Relaxed surfaces of Al2ZnGeN4 (Pmn21)

Miller indices refer to the conventional cell with roughly a = 6.3 Å, b = 5.4 Å, c = 5.1 Å. A slab's termination, or an adsorbate's site, needn't be the most stable one. Unless it was free, the lattice is the bulk crystal's, which may come from another functional.

A (110) slab (12 Al, 6 Ge, 24 N and 6 Zn atoms), relaxed in r2SCAN:
48
Lattice="5.0895 0 0 0 8.3159 0 0 0 25.5805" pbc="T T F"
N 0.542 7.737 7.021
Zn 2.44 7.591 7.133
N 3.229 5.847 7.348
Al 4.98 6.141 7.518
N 0.681 2.321 8.105
Ge 0.037 0.619 8.289
Al 2.452 2.278 8.299
N 3.249 0.649 8.422
N 0.687 5.221 8.907
Ge 2.55 5.302 8.939
Al 0.01 3.53 9.332
N 3.219 3.597 9.28
N 0.667 0.073 10.006
Al 2.552 8.242 10.067
N 3.04 6.442 10.365
Zn 0.011 6.508 10.41
Zn 2.546 2.933 11.123
N 0.495 2.962 11.104
N 3.21 1.034 11.449
Al 0.012 1.144 11.397
Al 2.55 5.876 12.101
N 0.662 5.829 12.207
Ge 0 4.118 12.474
N 3.224 4.18 12.562
N 0.68 0.442 13.018
Ge 2.544 0.504 13.107
N 3.207 7.108 13.373
Al 0.005 7.061 13.479
N 0.665 3.588 14.132
Al 2.557 3.478 14.183
Zn 0.001 1.689 14.457
N 3.039 1.66 14.476
Zn 2.556 6.43 15.17
N 0.495 6.495 15.216
Al 0.007 4.696 15.514
N 3.211 4.549 15.574
Al 2.555 1.092 16.249
N 0.674 1.025 16.3
Ge 0.005 7.636 16.642
N 3.232 7.717 16.673
N 0.704 3.972 17.159
Al 4.997 2.343 17.282
Ge 2.582 4.002 17.292
N 3.225 2.301 17.476
Al 2.435 6.797 18.063
N 0.685 7.09 18.232
Zn 4.985 5.346 18.447
N 3.087 5.2 18.559

A (230) slab (28 Al, 14 Ge, 56 N and 14 Zn atoms), relaxed in r2SCAN:
112
Lattice="5.0895 0 0 0 21.8259 0 0 0 24.8997" pbc="T T F"
N 3.22 3.15 6.985
N 0.539 5.068 7.036
N 0.669 21.36 7.037
Zn 2.437 4.914 7.12
N 3.242 19.639 7.076
Al 4.967 3.416 7.212
Al 2.451 21.249 7.245
Ge 4.988 19.764 7.257
N 3.202 0.564 8.435
N 0.68 2.235 8.39
Ge 2.543 2.313 8.442
Al 5.08 0.522 8.519
Ge 0.035 6.006 8.511
N 3.24 11.304 8.542
N 3.071 16.787 8.503
Al 2.581 18.497 8.483
N 0.687 18.727 8.488
N 3.246 6.003 8.644
N 0.563 13.224 8.6
N 0.684 7.7 8.652
Zn 2.475 13.094 8.68
Zn 4.949 16.839 8.7
Al 2.458 7.64 8.828
Al 4.991 11.567 8.769
N 3.227 8.736 10.042
N 0.699 10.4 9.964
Ge 2.561 10.494 10.013
Al 2.577 15.908 10.016
Zn 0.003 3.22 10.132
N 3.032 3.151 10.061
Al 2.548 4.985 10.12
N 0.661 5.128 10.093
Al 0.017 8.673 10.084
Ge 0.03 14.116 10.094
N 3.199 19.453 10.079
Al 5.085 19.55 10.123
N 0.483 21.403 10.108
Zn 2.544 21.352 10.144
N 3.256 14.163 10.21
N 0.694 15.851 10.188
N 0.688 18.554 11.529
N 3.053 11.333 11.623
N 3.218 16.863 11.586
Ge 2.561 18.579 11.614
Ge 5.082 0.456 11.691
Al 2.543 2.26 11.659
N 3.207 5.802 11.692
Al 0.011 5.934 11.661
N 0.497 7.762 11.72
Zn 2.548 7.753 11.715
Zn 0.02 11.388 11.695
Al 2.572 13.181 11.669
N 0.687 13.299 11.658
Al 0.014 16.778 11.681
N 3.218 0.507 11.781
N 0.654 2.191 11.752
N 3.199 3.231 13.148
N 0.673 4.915 13.119
Al 5.088 3.162 13.241
Ge 2.537 4.966 13.209
Al 2.559 10.47 13.219
N 3.231 13.949 13.242
Al 0.027 14.067 13.231
Zn 2.564 15.86 13.205
Zn 0.004 19.494 13.185
N 3.042 19.486 13.18
Al 2.556 21.314 13.239
N 0.662 21.446 13.208
Ge 0.017 8.669 13.285
N 0.674 10.384 13.314
N 0.508 15.915 13.277
N 3.233 8.694 13.371
N 3.239 11.396 14.712
N 0.712 13.084 14.69
N 3.206 0.293 14.807
Al 0.003 0.437 14.78
Zn 2.548 2.202 14.768
N 0.487 2.271 14.838
N 3.028 5.844 14.792
Zn 5.089 5.895 14.756
Al 2.54 7.698 14.777
N 0.654 7.794 14.821
Ge 2.575 13.132 14.806
Al 2.562 18.574 14.816
Al 0.032 11.34 14.884
Ge 0.016 16.754 14.887
N 3.244 16.848 14.936
N 0.682 18.511 14.858
Al 2.446 15.681 16.13
Al 5.002 19.608 16.071
Zn 2.405 10.409 16.2
Zn 5.019 14.154 16.22
N 3.229 19.548 16.247
N 3.108 14.024 16.3
N 0.701 21.244 16.256
Al 2.535 4.9 16.381
N 3.232 8.52 16.412
Al 0.037 8.751 16.417
N 0.526 10.461 16.397
N 0.695 15.944 16.357
Ge 2.58 21.242 16.388
Ge 5.088 3.109 16.458
N 3.225 3.187 16.51
N 0.657 4.858 16.464
Ge 2.443 7.484 17.643
Al 2.423 2.006 17.688
Al 4.995 5.999 17.654
Zn 4.982 0.508 17.78
N 0.697 7.609 17.824
N 3.083 0.353 17.864
N 0.675 2.272 17.915
N 3.213 5.888 17.862

A (120) slab (20 Al, 10 Ge, 40 N and 10 Zn atoms), relaxed in r2SCAN:
80
Lattice="5.0895 0 0 0 13.748 0 0 0 25.8858" pbc="T T F"
N 3.245 12.014 7.052
Ge 4.991 12.121 7.244
N 0.673 13.728 7.198
Al 2.457 13.603 7.394
N 3.225 3.598 7.556
Al 4.975 3.832 7.81
Zn 2.466 5.361 7.916
N 0.556 5.488 7.854
N 3.068 9.012 8.157
Al 2.583 10.722 8.317
N 0.687 10.945 8.349
Zn 4.949 9.064 8.36
N 3.206 0.857 8.7
Al 5.084 0.807 8.78
N 0.685 2.519 8.848
Ge 2.55 2.604 8.91
Ge 0.021 6.199 9.441
N 3.248 6.221 9.573
Al 2.574 7.985 9.569
N 0.69 7.899 9.734
N 3.201 11.489 10.007
Al 5.087 11.59 10.072
N 0.487 13.427 10.246
Zn 2.547 13.382 10.275
N 3.035 3.241 10.62
Zn 0.004 3.293 10.695
Al 2.557 5.074 10.892
N 0.671 5.189 10.903
N 3.216 8.746 11.233
Al 0.012 8.667 11.314
N 0.688 10.434 11.352
Ge 2.559 10.46 11.434
Ge 5.086 0.375 11.922
N 3.222 0.414 12.008
Al 2.547 2.171 12.098
N 0.658 2.087 12.186
Al 0.011 5.785 12.547
N 3.213 5.662 12.566
Zn 2.556 7.586 12.735
N 0.504 7.596 12.805
N 3.049 11.182 13.081
Zn 0.012 11.192 13.151
Al 2.556 12.993 13.339
N 0.668 13.116 13.319
N 3.203 2.943 13.7
Al 0.003 2.86 13.788
N 0.677 4.616 13.878
Ge 2.541 4.655 13.964
Ge 0.015 8.318 14.452
N 3.233 8.344 14.534
Al 2.557 10.111 14.572
N 0.672 10.032 14.653
N 3.216 13.589 14.983
Al 0.012 13.704 14.994
Zn 2.548 1.737 15.19
N 0.49 1.789 15.266
Zn 0.003 5.396 15.611
N 3.031 5.351 15.639
Al 2.543 7.189 15.814
N 0.656 7.289 15.879
N 3.235 10.879 16.152
Al 0.029 10.793 16.317
N 0.704 12.557 16.313
Ge 2.566 12.579 16.445
Ge 0.005 2.426 16.976
N 3.23 2.511 17.038
Al 2.539 4.223 17.106
N 0.662 4.173 17.186
N 3.232 7.833 17.537
Zn 2.404 9.714 17.526
Al 0.038 8.056 17.568
N 0.523 9.766 17.729
N 3.101 13.29 18.032
Zn 5.011 13.417 17.969
Al 2.43 1.199 18.075
N 0.68 1.432 18.329
Al 5.001 5.175 18.492
Ge 2.447 6.657 18.641
N 3.218 5.05 18.688
N 0.7 6.764 18.834

A (210) slab (16 Al, 8 Ge, 32 N and 8 Zn atoms), relaxed in r2SCAN:
64
Lattice="5.0895 0 0 0 12.5207 0 0 0 23.1792" pbc="T T F"
N 0.685 4.054 6.936
N 0.665 0.705 7.047
N 0.536 7.109 7.121
N 0.671 10.175 7.17
Ge 2.367 0.792 7.327
Al 2.394 3.94 7.282
Zn 2.43 7.056 7.262
Al 2.434 10.191 7.345
Zn 0.008 2.443 7.731
Al 0.041 5.493 7.837
N 3.234 11.781 7.763
N 3.088 2.333 7.944
Ge 0.041 8.622 7.926
Al 0.018 11.734 7.883
N 3.241 5.409 8.008
N 3.251 8.728 8.039
N 0.69 5.374 9.699
N 0.673 8.71 9.724
Al 2.55 2.367 9.826
Ge 2.543 5.46 9.773
Al 2.549 8.591 9.822
N 0.487 11.771 9.773
N 0.678 2.335 9.873
Zn 2.525 11.736 9.855
N 3.228 3.933 10.569
Ge 0.011 0.816 10.659
N 3.229 0.879 10.738
Al 0.028 3.916 10.653
Zn 0.03 7.028 10.653
N 3.063 6.996 10.674
Al 0.012 10.166 10.668
N 3.211 10.09 10.76
N 0.666 0.835 12.419
N 0.684 10.046 12.441
Al 2.557 0.759 12.511
N 0.518 3.929 12.505
Zn 2.574 3.898 12.526
Al 2.573 7.009 12.526
Ge 2.556 10.11 12.52
N 0.683 6.993 12.61
N 3.222 8.59 13.306
Zn 5.07 11.71 13.324
Al 0.004 2.334 13.357
Ge 5.088 5.465 13.406
Al 0.005 8.558 13.353
N 3.031 11.675 13.406
N 3.218 2.216 13.455
N 3.235 5.552 13.48
N 0.707 2.197 15.14
N 0.696 5.516 15.171
N 0.543 8.593 15.235
Ge 2.585 2.303 15.253
Al 2.586 5.432 15.342
Al 2.563 11.712 15.297
Zn 2.553 8.483 15.448
N 0.689 11.665 15.416
Al 4.979 0.734 15.834
Zn 4.974 3.869 15.917
Al 4.939 6.985 15.897
Ge 4.911 10.134 15.852
N 3.216 0.751 16.009
N 3.08 3.816 16.058
N 3.21 10.221 16.132
N 3.23 6.872 16.243

A (100) slab (8 Al, 4 Ge, 16 N and 4 Zn atoms), relaxed in r2SCAN with the first 16 atoms held:
32
Lattice="5.0895 0 0 0 5.4041 0 0 0 25.1081" pbc="T T F"
N 3.202 3.564 10.13
Al 2.545 1.8 10.234
Al 0 3.604 10.241
N 0.657 1.84 10.344
Ge 5.082 0.935 11.817
N 3.221 1.039 11.817
N 0.486 4.548 11.817
Zn 2.548 4.502 11.817
N 0.657 1.84 13.291
Al 2.545 1.8 13.401
Al 0 3.604 13.394
N 3.202 3.564 13.505
Zn 0.003 0.902 14.978
N 3.031 0.856 14.978
N 0.676 4.365 14.978
Ge 2.538 4.469 14.978
N 0.677 1.802 6.908
N 3.229 3.551 7.173
Al 2.405 1.924 7.255
Al 5.016 3.363 7.28
Zn 0.014 0.88 8.559
N 3.048 0.853 8.644
N 0.68 4.37 8.649
Ge 2.549 4.471 8.622
N 3.217 3.562 16.46
Al 2.564 1.814 16.589
Al 0.004 3.597 16.597
N 0.687 1.859 16.696
Ge 4.961 0.741 17.895
Zn 2.455 4.631 18.007
N 3.24 0.999 18.099
N 0.548 4.527 18.108

A (010) slab (12 Al, 6 Ge, 24 N and 6 Zn atoms), relaxed in r2SCAN with the first 22 atoms held:
48
Lattice="5.0895 0 0 0 6.3206 0 0 0 28.4395" pbc="T T F"
Zn 2.548 0 10.615
Ge 2.538 3.16 10.583
N 0.486 0 10.661
Zn 0.003 3.16 12.42
N 3.031 3.16 12.374
Ge 5.082 0 12.453
N 3.221 0 12.557
Al 2.545 1.583 13.318
Al 2.545 4.737 13.318
N 0.657 1.473 13.358
N 0.657 4.847 13.358
Al 0 1.577 15.121
N 3.202 1.687 15.082
N 3.202 4.633 15.082
Al 0 4.744 15.121
N 0.676 3.16 15.883
Zn 2.548 0 16.019
Ge 2.538 3.16 15.987
N 0.486 0 16.065
Zn 0.003 3.16 17.824
N 3.031 3.16 17.778
Ge 5.082 0 17.857
N 3.031 3.16 6.991
N 3.217 0 7.203
Zn 4.903 3.16 7.187
Ge 4.954 0 7.363
Al 2.56 1.644 7.834
Al 2.56 4.677 7.834
N 0.668 1.5 7.954
N 0.668 4.821 7.954
N 3.185 1.672 9.687
N 3.185 4.649 9.687
Al 5.063 1.588 9.765
Al 5.063 4.733 9.765
N 0.668 3.16 10.489
N 3.213 0 17.95
Al 2.518 1.573 18.674
Al 2.518 4.748 18.674
N 0.64 1.489 18.752
N 0.64 4.832 18.752
N 3.212 1.66 20.486
N 3.212 4.66 20.486
Al 0.015 1.516 20.605
Al 0.015 4.804 20.605
Ge 2.41 3.16 21.076
N 0.673 3.16 21.236
Zn 2.358 0 21.252
N 0.486 0 21.448

A (110) slab (20 Al, 10 Ge, 40 N and 10 Zn atoms), relaxed in r2SCAN with the first 32 atoms held:
80
Lattice="5.0895 0 0 0 8.3159 0 0 0 33.7954" pbc="T T F"
N 0.676 0.435 13.027
Ge 2.538 0.502 13.107
N 3.202 7.11 13.376
Al 0 7.052 13.478
N 0.657 3.588 14.119
Al 2.545 3.478 14.161
Zn 0.003 1.696 14.503
N 3.031 1.666 14.468
Zn 2.548 6.437 15.185
N 0.486 6.467 15.22
Al 0 4.655 15.527
N 3.202 4.546 15.569
Al 2.545 1.081 16.21
N 0.657 1.023 16.312
Ge 5.082 7.631 16.581
N 3.221 7.699 16.661
N 0.676 3.946 17.135
Ge 2.538 4.014 17.214
N 3.202 2.306 17.483
Al 0 2.248 17.585
N 0.657 7.1 18.227
Al 2.545 6.99 18.268
Zn 0.003 5.208 18.61
N 3.031 5.178 18.575
Zn 2.548 1.633 19.292
N 0.486 1.663 19.327
Al 0 8.167 19.635
N 3.202 8.057 19.676
Al 2.545 4.593 20.318
N 0.657 4.535 20.42
Ge 5.082 2.827 20.689
N 3.221 2.895 20.768
N 0.538 7.737 7.025
Zn 2.437 7.591 7.133
N 3.226 5.846 7.348
Al 4.976 6.14 7.518
N 0.677 2.321 8.102
Ge 0.033 0.619 8.291
Al 2.449 2.278 8.296
N 3.245 0.65 8.422
N 0.683 5.22 8.908
Ge 2.546 5.301 8.938
Al 0.006 3.528 9.33
N 3.215 3.596 9.279
N 0.663 0.074 10.009
Al 2.548 8.243 10.067
N 3.036 6.444 10.363
Zn 0.007 6.509 10.408
Zn 2.541 2.931 11.119
N 0.49 2.958 11.101
Al 0.009 1.14 11.407
N 3.205 1.034 11.451
Al 2.545 5.881 12.099
N 0.658 5.828 12.204
Ge 5.084 4.116 12.467
N 3.22 4.184 12.555
N 0.675 7.461 21.24
Ge 2.54 7.529 21.329
N 3.203 5.818 21.592
Al 0 5.764 21.697
N 0.661 2.295 22.344
Al 2.554 2.189 22.389
N 3.035 0.371 22.694
Zn 5.085 0.399 22.677
Zn 2.552 5.136 23.387
N 0.492 5.201 23.432
Al 0.003 3.402 23.728
N 3.207 3.256 23.786
N 0.67 8.049 24.517
Al 2.551 8.118 24.465
Ge 0.001 6.344 24.857
N 3.228 6.426 24.888
N 0.7 2.68 25.373
Al 4.993 1.051 25.499
Ge 2.577 2.71 25.504
N 3.221 1.009 25.693
Al 2.431 5.505 26.277
N 0.681 5.799 26.447
Zn 4.982 4.054 26.662
N 3.083 3.908 26.771
